Relaxed surfaces of RbPO3 (Cmcm)

Miller indices refer to the conventional cell with roughly a = 6.1 Å, b = 13.4 Å, c = 4.9 Å. A slab's termination, or an adsorbate's site, needn't be the most stable one. Unless it was free, the lattice is the bulk crystal's, which may come from another functional.

A (010) slab (12 O, 4 P and 4 Rb atoms), relaxed in r2SCAN+rVV10 with the first 8 atoms held:
20
Lattice="4.8315 0 0 0 5.8673 0 0 0 25.9992" pbc="T T F"
P 1.208 2.934 10.858
O 1.208 1.649 11.605
O 1.208 4.219 11.605
Rb 3.624 0 11.712
Rb 1.208 2.934 14.287
O 3.624 1.285 14.394
O 3.624 4.582 14.394
P 3.624 0 15.141
Rb 1.208 0 8.099
O 3.624 1.632 8.077
O 3.624 4.236 8.077
P 3.624 2.934 8.792
O 0.002 2.934 9.83
O 2.414 2.934 9.83
O 2.418 0 16.169
O 4.83 0 16.169
P 1.208 0 17.207
O 1.208 1.302 17.922
Rb 3.624 2.934 17.9
O 1.208 4.565 17.922

A (150) slab (30 O, 10 P and 10 Rb atoms), relaxed in r2SCAN+rVV10 with the first 22 atoms held:
50
Lattice="4.8315 0 0 0 15.9786 0 0 0 29.4841" pbc="T T F"
O 0 5.746 12.415
O 2.416 5.746 12.415
O 3.624 10.656 12.604
Rb 3.624 2.307 12.979
P 1.208 5.339 13.358
O 1.208 3.863 13.534
O 3.624 13.016 13.623
P 3.624 11.54 13.799
Rb 1.208 14.571 14.179
O 1.208 6.222 14.553
O 0 11.132 14.742
O 2.416 11.132 14.742
O 3.624 0.064 14.931
Rb 3.624 7.693 15.306
P 1.208 10.725 15.685
O 3.624 2.423 15.95
O 1.208 9.249 15.861
P 3.624 0.947 16.126
Rb 1.208 3.979 16.506
O 1.208 11.608 16.88
O 0 0.54 17.069
O 2.416 0.54 17.069
O 3.624 1.909 8.473
O 3.624 15.301 8.897
Rb 1.208 3.446 9.186
P 3.624 0.72 9.356
O 0 0.978 10.425
O 2.415 0.978 10.425
O 3.624 4.785 10.422
Rb 3.624 13.289 10.66
O 3.624 7.339 10.955
O 1.208 14.737 10.985
P 1.208 0.24 11.174
P 3.624 5.912 11.388
Rb 1.208 8.699 11.942
O 1.208 0.76 12.568
O 3.624 5.526 16.916
Rb 3.624 13.565 17.542
P 1.208 0.374 18.097
P 3.624 6.046 18.31
O 3.624 7.527 18.499
O 1.208 14.925 18.53
Rb 1.208 8.976 18.824
O 1.208 1.501 19.062
O 0 5.308 19.059
O 2.416 5.308 19.059
P 1.208 5.566 20.128
Rb 3.624 2.84 20.298
O 1.208 6.964 20.588
O 1.208 4.377 21.011

A (130) slab (18 O, 6 P and 6 Rb atoms), relaxed in r2SCAN+rVV10 with the first 10 atoms held:
30
Lattice="4.8315 0 0 0 10.845 0 0 0 27.138" pbc="T T F"
O 1.208 8.207 12.331
P 3.624 2.718 12.736
O 3.624 4.197 12.88
Rb 3.624 9.483 13.381
O 0 2.117 13.569
O 2.416 2.117 13.569
Rb 1.208 5.597 13.757
O 1.208 0.038 14.258
P 1.208 1.517 14.402
O 3.624 6.873 14.807
O 3.624 7.661 8.465
O 3.624 10.292 8.661
P 3.624 8.918 9.225
Rb 1.208 0.723 9.858
Rb 3.624 5.295 9.919
O 1.208 6.635 10.315
O 0 8.927 10.324
O 2.416 8.927 10.324
P 1.208 8.022 10.86
O 3.624 2.121 11.365
O 1.208 2.114 15.773
P 3.624 7.058 16.278
O 0 6.153 16.813
O 2.416 6.153 16.813
O 3.624 8.445 16.823
Rb 1.208 9.785 17.219
Rb 3.624 3.512 17.28
P 1.208 6.162 17.913
O 1.208 4.788 18.477
O 1.208 7.419 18.673

A (010) slab (18 O, 6 P and 6 Rb atoms), relaxed in r2SCAN+rVV10 with the first 10 atoms held:
30
Lattice="4.8315 0 0 0 5.8673 0 0 0 32.3361" pbc="T T F"
Rb 1.208 2.934 14.287
O 3.624 1.285 14.394
O 3.624 4.582 14.394
P 3.624 0 15.141
O 0 0 16.168
O 2.416 0 16.168
P 1.208 0 17.195
O 1.208 1.285 17.942
O 1.208 4.582 17.942
Rb 3.624 2.934 18.049
Rb 1.208 0 8.108
O 3.624 1.632 8.072
O 3.624 4.235 8.072
P 3.624 2.934 8.786
O 0.002 2.934 9.825
O 2.414 2.934 9.825
P 1.208 2.934 10.851
O 1.208 1.647 11.602
O 1.208 4.22 11.602
Rb 3.624 0 11.726
Rb 1.208 0 20.61
O 3.624 1.647 20.734
O 3.624 4.22 20.734
P 3.624 2.934 21.485
O 2.418 2.934 22.511
O 4.83 2.934 22.511
P 1.208 2.934 23.551
Rb 3.624 0 24.228
O 1.208 1.632 24.264
O 1.208 4.235 24.264
